Relaxed structures: P42/mnm TiO2(101) on Ima2 Ca2Al2O5(010)

3 cells of TiO2(101) on 1 of Ca2Al2O5(010), with [10-1] along [001]; the film is strained by +4.5% and −4.5% in the plane and +0.3% along its normal. The learned potential PET-MAD placed the film on the substrate, for up to three pairs of terminations. DFT then relaxed up to 6 Å on each side of the interface, with the rest of the substrate held and the rest of the film rigid, and the same atoms of each slab alone.

The interface (28 Al, 28 Ca, 166 O and 48 Ti atoms), relaxed in r2SCAN+rVV10:
270
Lattice="5.2142 0 0 0 14.3772 0 0 0 51.2" pbc="T T F"
O 1.18 7.242 6.71
O 1.181 14.325 6.711
O 0.648 10.782 7.056
O 2.862 5.177 7.448
O 2.862 2.013 7.455
Al 2.284 10.78 7.485
Ca 5.212 1.569 7.583
Ca 5.211 5.621 7.571
Ca 5.213 8.822 7.796
Ca 5.213 12.743 7.796
Al 2.467 0.213 7.875
Al 2.467 6.979 7.874
O 2.881 9.244 7.98
O 2.881 12.314 7.983
Al 2.478 3.597 8.109
O 0.705 3.598 8.457
O 3.99 0.144 8.975
O 3.99 7.039 8.977
O 1.393 0.234 9.283
O 1.393 6.954 9.283
O 3.278 3.597 9.701
Al 5.033 3.596 10.036
O 0.16 9.209 10.145
O 0.159 12.358 10.145
Ca 2.641 8.728 10.294
Ca 2.642 12.837 10.293
Al 0.059 7.196 10.47
Al 0.059 14.366 10.471
Ca 2.648 1.59 10.635
Ca 2.646 5.601 10.636
O 0.1 2.046 10.781
O 0.103 5.143 10.786
Al 5.027 10.783 10.842
O 3.263 10.783 11.186
O 3.935 7.336 11.756
O 3.934 14.229 11.755
O 1.328 7.34 11.872
O 1.328 14.226 11.872
O 0.645 10.783 12.426
Al 2.401 10.783 12.758
O 2.733 2.027 12.863
O 2.733 5.162 12.863
Ca 0.016 1.544 13.031
Ca 0.016 5.645 13.031
Al 2.657 0 13.159
Al 2.657 7.189 13.159
Ca 0.016 8.732 13.287
Ca 0.016 12.834 13.287
O 2.733 9.216 13.454
O 2.733 12.35 13.454
Al 2.401 3.594 13.56
O 0.645 3.594 13.892
O 1.347 0.146 14.494
O 3.955 0.146 14.52
O 1.347 7.043 14.494
O 3.955 7.043 14.52
O 3.252 3.594 15.122
Al 5.008 3.594 15.453
O 0.126 9.216 15.559
O 0.126 12.35 15.559
Ca 2.623 8.732 15.726
Ca 2.623 12.834 15.726
Al 0.05 0 15.854
Al 0.05 7.189 15.854
Ca 2.623 1.544 15.983
Ca 2.623 5.645 15.983
O 0.126 2.027 16.15
O 0.126 5.162 16.15
Al 5.008 10.783 16.256
O 3.252 10.783 16.587
O 1.347 7.335 17.215
O 3.955 7.335 17.189
O 1.347 14.231 17.215
O 3.955 14.231 17.189
O 0.645 10.783 17.817
Al 2.401 10.783 18.149
O 2.733 2.027 18.255
O 2.733 5.162 18.255
Ca 0.016 1.544 18.422
Ca 0.016 5.645 18.422
Al 2.657 0 18.55
Al 2.657 7.189 18.55
Ca 0.016 8.732 18.678
Ca 0.016 12.834 18.678
O 2.733 9.216 18.845
O 2.733 12.35 18.845
Al 2.401 3.594 18.951
O 0.645 3.594 19.283
O 1.342 7.119 19.822
O 3.934 7.184 19.841
O 1.353 0.011 19.906
O 3.901 0.018 19.899
O 3.276 3.562 20.51
Al 5.1 3.599 20.971
O 0.192 9.333 20.984
Ca 2.631 5.635 21.11
Al 0.022 7.203 21.135
Ca 2.654 8.811 21.108
O 0.021 12.35 21.086
Ca 2.581 1.557 21.246
O 5.192 1.797 21.171
O 5.148 5.373 21.178
Ca 2.632 12.779 21.179
Al 0.003 14.324 21.186
Al 5.171 10.8 21.895
O 3.901 7.345 22.474
O 1.332 7.402 22.454
O 3.931 14.185 22.64
O 3.622 10.447 22.728
O 1.362 14.302 22.738
O 0.686 3.612 22.751
O 1.066 10.954 23.291
Ca 5.053 1.697 23.382
O 2.747 5.099 23.386
Ca 4.969 5.488 23.497
O 2.877 2.11 23.642
Al 2.498 6.852 23.67
Ca 0.026 8.726 23.917
Al 2.723 0.294 23.963
Al 1.941 3.596 24.029
Al 2.644 10.773 24.185
Ca 0.144 12.988 24.164
O 3.102 12.407 24.675
O 1.054 6.843 24.871
O 3.522 7.59 24.921
O 0.829 2.459 25.106
O 4.304 0.344 25.399
O 1.848 9.745 25.508
O 1.76 14.322 25.528
O 4.368 10.016 25.638
O 1.942 4.498 25.726
O 4.535 4.934 25.825
Ti 0.514 1.308 26.356
Ti 0.62 6.04 26.432
Ti 3.174 8.425 26.45
Ti 3.113 13.2 26.448
Ti 0.507 10.701 26.646
Ti 3.261 3.834 26.759
O 4.849 12.396 26.935
O 4.837 7.611 27.219
O 2.159 11.805 27.206
O 2.278 2.164 27.261
O 2.241 7.018 27.299
O 4.79 2.719 27.359
O 3.363 14.137 28.147
O 0.762 0.328 28.195
O 3.332 9.411 28.233
O 0.712 9.935 28.244
O 0.763 5.141 28.266
O 3.361 4.619 28.364
Ti 2.321 1.264 28.862
Ti 4.945 13.342 28.927
Ti 4.961 3.593 29.013
Ti 2.158 6.113 29.007
Ti 4.765 8.412 28.974
Ti 2.332 10.905 28.998
O 3.846 2.126 29.727
O 1.266 2.772 29.726
O 3.827 6.958 29.718
O 1.206 7.613 29.714
O 3.848 11.741 29.654
O 1.214 12.367 29.677
O 2.311 0.359 30.717
O 4.898 4.536 30.735
O 2.276 5.222 30.745
O 4.888 9.352 30.72
O 2.284 10.012 30.699
O 4.902 14.117 30.651
Ti 3.873 1.277 31.44
Ti 1.264 3.673 31.437
Ti 3.873 6.07 31.44
Ti 1.264 8.466 31.437
Ti 3.873 10.862 31.44
Ti 1.264 13.258 31.437
O 0.201 2.16 32.188
O 2.805 2.791 32.187
O 0.201 6.952 32.188
O 2.805 7.583 32.187
O 0.201 11.745 32.188
O 2.805 12.376 32.187
O 3.864 0.393 33.184
O 1.259 4.556 33.186
O 3.864 5.185 33.184
O 1.259 9.348 33.186
O 3.864 9.977 33.184
O 1.259 14.141 33.186
Ti 0.19 1.277 33.933
Ti 2.795 3.673 33.93
Ti 0.19 6.07 33.933
Ti 2.795 8.466 33.93
Ti 0.19 10.862 33.933
Ti 2.795 13.258 33.93
O 1.732 2.16 34.681
O 4.336 2.791 34.68
O 1.732 6.952 34.681
O 4.336 7.583 34.68
O 1.732 11.745 34.681
O 4.336 12.376 34.68
O 0.181 0.393 35.677
O 2.79 4.556 35.679
O 0.181 5.185 35.677
O 2.79 9.348 35.679
O 0.181 9.977 35.677
O 2.79 14.141 35.679
Ti 1.721 1.277 36.426
Ti 4.326 3.673 36.423
Ti 1.721 6.07 36.426
Ti 4.326 8.466 36.423
Ti 1.721 10.862 36.426
Ti 4.326 13.258 36.423
O 3.263 2.16 37.174
O 0.652 2.791 37.173
O 3.263 6.952 37.174
O 0.652 7.583 37.173
O 3.263 11.745 37.174
O 0.652 12.376 37.173
O 1.712 0.393 38.17
O 4.321 4.556 38.172
O 1.712 5.185 38.17
O 4.321 9.348 38.172
O 1.712 9.977 38.17
O 4.321 14.141 38.172
Ti 3.252 1.277 38.919
Ti 0.643 3.673 38.916
Ti 3.252 6.07 38.919
Ti 0.643 8.466 38.916
Ti 3.252 10.862 38.919
Ti 0.643 13.258 38.916
O 4.816 2.132 39.647
O 4.816 6.924 39.647
O 4.816 11.716 39.647
O 2.209 2.817 39.652
O 2.209 7.609 39.652
O 2.209 12.401 39.652
O 3.248 0.406 40.67
O 0.64 4.54 40.671
O 3.248 5.198 40.67
O 0.64 9.332 40.671
O 3.248 9.99 40.67
O 0.64 14.125 40.671
Ti 4.801 1.182 41.425
Ti 2.194 3.764 41.42
Ti 4.801 5.974 41.425
Ti 2.194 8.556 41.42
Ti 4.801 10.767 41.425
Ti 2.194 13.349 41.42
O 1.198 2.156 42.058
O 3.805 2.79 42.058
O 1.198 6.949 42.058
O 3.805 7.583 42.058
O 1.198 11.741 42.058
O 3.805 12.375 42.058
O 4.855 0.402 43.158
O 2.25 4.544 43.161
O 4.855 5.195 43.158
O 2.25 9.336 43.161
O 4.855 9.987 43.158
O 2.25 14.129 43.161
Ti 1.297 1.48 43.747
Ti 3.902 3.463 43.747
Ti 1.297 6.273 43.747
Ti 3.902 8.255 43.747
Ti 1.297 11.065 43.747
Ti 3.902 13.048 43.747
O 2.736 2.221 44.529
O 0.13 2.725 44.527
O 2.736 7.014 44.529
O 0.13 7.518 44.527
O 2.736 11.806 44.529
O 0.13 12.31 44.527

The strained slab of P42/mnm TiO2(101) alone (96 O and 48 Ti atoms), relaxed in r2SCAN+rVV10:
144
Lattice="5.2142 0 0 0 14.3772 0 0 0 32" pbc="T T F"
O 4.371 0.266 6.657
O 1.764 4.569 6.655
O 4.371 5.061 6.656
O 1.764 9.365 6.656
O 4.372 9.851 6.656
O 1.765 14.157 6.655
Ti 0.602 1.022 7.42
Ti 3.212 3.818 7.42
Ti 0.607 5.812 7.42
Ti 3.208 8.609 7.419
Ti 0.602 10.608 7.421
Ti 3.208 13.4 7.421
O 2.268 2.09 8.028
O 4.874 2.749 8.026
O 2.268 6.882 8.026
O 4.875 7.541 8.029
O 2.268 11.675 8.027
O 4.875 12.334 8.027
O 0.692 0.35 9.12
O 3.301 4.489 9.12
O 0.695 5.141 9.12
O 3.299 9.281 9.12
O 0.692 9.935 9.121
O 3.299 14.073 9.121
Ti 2.314 1.307 9.758
Ti 4.921 3.532 9.758
Ti 2.314 6.099 9.76
Ti 4.92 8.325 9.755
Ti 2.315 10.891 9.76
Ti 4.921 13.118 9.757
O 3.869 2.085 10.51
O 1.262 2.754 10.51
O 3.869 6.878 10.511
O 1.262 7.547 10.509
O 3.869 11.67 10.51
O 1.262 12.339 10.509
O 2.294 0.368 11.531
O 4.9 4.472 11.53
O 2.293 5.161 11.53
O 4.901 9.265 11.532
O 2.294 9.953 11.53
O 4.9 14.056 11.53
Ti 3.868 1.222 12.263
Ti 1.259 3.618 12.26
Ti 3.868 6.014 12.263
Ti 1.259 8.41 12.26
Ti 3.868 10.806 12.263
Ti 1.259 13.203 12.26
O 0.196 2.105 13.01
O 2.8 2.735 13.009
O 0.196 6.897 13.01
O 2.8 7.528 13.009
O 0.196 11.689 13.01
O 2.8 12.32 13.009
O 3.859 0.337 14.007
O 1.254 4.5 14.009
O 3.859 5.13 14.007
O 1.254 9.293 14.009
O 3.859 9.922 14.007
O 1.254 14.085 14.009
Ti 0.185 1.222 14.756
Ti 2.79 3.618 14.753
Ti 0.185 6.014 14.756
Ti 2.79 8.41 14.753
Ti 0.185 10.806 14.756
Ti 2.79 13.203 14.753
O 1.726 2.105 15.503
O 4.33 2.735 15.502
O 1.726 6.897 15.503
O 4.33 7.528 15.502
O 1.726 11.689 15.503
O 4.33 12.32 15.502
O 0.176 0.337 16.5
O 2.784 4.5 16.502
O 0.176 5.13 16.5
O 2.784 9.293 16.502
O 0.176 9.922 16.5
O 2.784 14.085 16.502
Ti 1.716 1.222 17.249
Ti 4.321 3.618 17.246
Ti 1.716 6.014 17.249
Ti 4.321 8.41 17.246
Ti 1.716 10.806 17.249
Ti 4.321 13.203 17.246
O 3.257 2.105 17.996
O 0.647 2.735 17.995
O 3.257 6.897 17.996
O 0.647 7.528 17.995
O 3.257 11.689 17.996
O 0.647 12.32 17.995
O 1.706 0.337 18.993
O 4.315 4.5 18.995
O 1.706 5.13 18.993
O 4.315 9.293 18.995
O 1.706 9.922 18.993
O 4.315 14.085 18.995
Ti 3.246 1.222 19.742
Ti 0.637 3.618 19.739
Ti 3.246 6.014 19.742
Ti 0.637 8.41 19.739
Ti 3.246 10.806 19.742
Ti 0.637 13.203 19.739
O 4.811 2.076 20.47
O 2.204 2.761 20.475
O 4.811 6.869 20.47
O 2.204 7.553 20.475
O 4.811 11.661 20.47
O 2.204 12.346 20.475
O 3.243 0.35 21.493
O 0.635 4.485 21.493
O 3.243 5.142 21.493
O 0.635 9.277 21.493
O 3.243 9.935 21.493
O 0.635 14.069 21.493
Ti 4.796 1.126 22.247
Ti 2.189 3.709 22.242
Ti 4.796 5.919 22.247
Ti 2.189 8.501 22.242
Ti 4.796 10.711 22.247
Ti 2.189 13.293 22.242
O 1.192 2.101 22.88
O 3.8 2.735 22.88
O 1.192 6.893 22.88
O 3.8 7.527 22.88
O 1.192 11.686 22.88
O 3.8 12.319 22.88
O 4.85 0.347 23.98
O 2.244 4.489 23.983
O 4.85 5.139 23.98
O 2.244 9.281 23.983
O 4.85 9.932 23.98
O 2.244 14.073 23.983
Ti 1.292 1.425 24.569
Ti 3.897 3.408 24.57
Ti 1.292 6.217 24.569
Ti 3.897 8.2 24.57
Ti 1.292 11.009 24.569
Ti 3.897 12.992 24.57
O 0.125 2.67 25.35
O 0.125 7.462 25.35
O 0.125 12.255 25.35
O 2.731 2.166 25.351
O 2.731 6.958 25.351
O 2.731 11.751 25.351
